Relaxed structures: BaCrNiAs2

One point defect at a time was put into BaCrNiAs2: Cr-on-Ni antisite; Cr-on-As antisite. The perfect cell has 25 atoms. Its lattice was held, and the atoms relaxed.

BaCrNiAs2 (I-4m2), spin-polarized, relaxed in r2SCAN (doubtful):
{"group": "I-4m2", "cell": {"a": 3.994, "c": 13.219}, "sites": [["As", "4e", 0, 0, 0.3542], ["Ba", "2a", 0, 0, 0], ["Cr", "2d", 0, 0.5, 0.75], ["Ni", "2c", 0, 0.5, 0.25]]}

A neutral Cr-on-Ni antisite in BaCrNiAs2 (I-4m2), 25-atom cell, spin-polarized, relaxed in r2SCAN (doubtful):
{"group": "I-4", "cell": {"a": 8.932, "c": 13.219}, "sites": [["As", "4e", 0, 0, 0.3575], ["As", "8g", 0.0972, 0.3013, 0.1437], ["As", "8g", 0.1035, 0.2937, 0.8559], ["Ba", "2a", 0, 0, 0], ["Ba", "8g", 0.1, 0.2991, 0.4987], ["Cr", "2c", 0, 0.5, 0.25], ["Cr", "2d", 0, 0.5, 0.75], ["Cr", "8g", 0.1022, 0.8071, 0.7505], ["Ni", "8g", 0.1004, 0.7988, 0.2528]]}

A neutral Cr-on-Ni antisite in BaCrNiAs2 (I-4m2), 25-atom cell, spin-polarized, relaxed in PBEsol (doubtful):
{"group": "I-4", "cell": {"a": 8.746, "c": 12.956}, "sites": [["As", "4e", 0, 0, 0.352], ["As", "8g", 0.1, 0.2997, 0.1474], ["As", "8g", 0.1015, 0.2984, 0.8597], ["Ba", "2a", 0, 0, 0], ["Ba", "8g", 0.0988, 0.2993, 0.499], ["Cr", "2c", 0, 0.5, 0.25], ["Cr", "2d", 0, 0.5, 0.75], ["Cr", "8g", 0.0981, 0.7964, 0.7506], ["Ni", "8g", 0.1014, 0.7998, 0.2495]]}

A neutral Cr-on-As antisite in BaCrNiAs2 (I-4m2), 25-atom cell, spin-polarized, relaxed in r2SCAN (doubtful):
25
Lattice="-3.9944 -7.9888 0 7.9888 -3.9944 0 1.9972 -5.9916 6.6095" pbc="T T T"
Ba 0.105 -8.123 0.004
Ba 3.889 -7.854 0.004
Ba 7.85 -4.106 0.061
Ba 0.139 -3.883 0.061
As 5.992 -9.986 1.598
As 1.972 -9.979 1.933
As 2.022 -5.998 1.933
As -1.961 -9.98 1.954
As 5.955 -5.998 1.954
Cr 5.973 -11.907 3.206
Ni 4.031 -9.96 3.18
Cr 6.01 -8.065 3.206
Ni -0.037 -6.017 3.18
Ni 3.994 -13.98 3.282
Cr 1.924 -11.972 3.317
Cr 1.997 -7.989 3.305
Cr 2.07 -4.006 3.317
Ni 0.002 -10.053 3.379
Ni 3.992 -5.925 3.379
As 3.966 -11.938 4.616
As -0.028 -8.018 4.632
As 4.023 -7.96 4.632
As 8.017 -8.034 4.616
Cr 0 -11.983 5.368
Ba 5.992 -9.986 6.584

A neutral Cr-on-As antisite in BaCrNiAs2 (I-4m2), 25-atom cell, spin-polarized, relaxed in PBEsol (doubtful):
25
Lattice="-3.9113 -7.8226 0 7.8226 -3.9113 0 1.9557 -5.867 6.4782" pbc="T T T"
Ba 7.753 -3.977 0.047
Ba 0.07 -3.845 0.047
As 5.867 -9.778 1.713
As -1.945 -9.78 1.925
As 1.94 -9.778 1.909
As 1.972 -5.867 1.909
As 5.856 -5.865 1.925
Ni 3.935 -9.774 3.15
Ni -0.023 -5.871 3.15
Ni 3.911 -13.69 3.242
Cr 5.852 -11.689 3.185
Cr 5.882 -7.868 3.185
Cr 1.956 -7.823 3.216
Ni -0.003 -9.769 3.276
Ni 3.915 -5.876 3.276
Cr 1.751 -11.728 3.371
Cr 2.16 -3.917 3.371
As 3.873 -11.702 4.531
As 7.861 -7.855 4.531
As -0.004 -7.809 4.55
As 3.915 -7.837 4.55
Cr 0 -11.734 4.769
Ba 2.02 -13.762 6.459
Ba 5.803 -13.617 6.459
Ba 5.867 -9.778 6.471
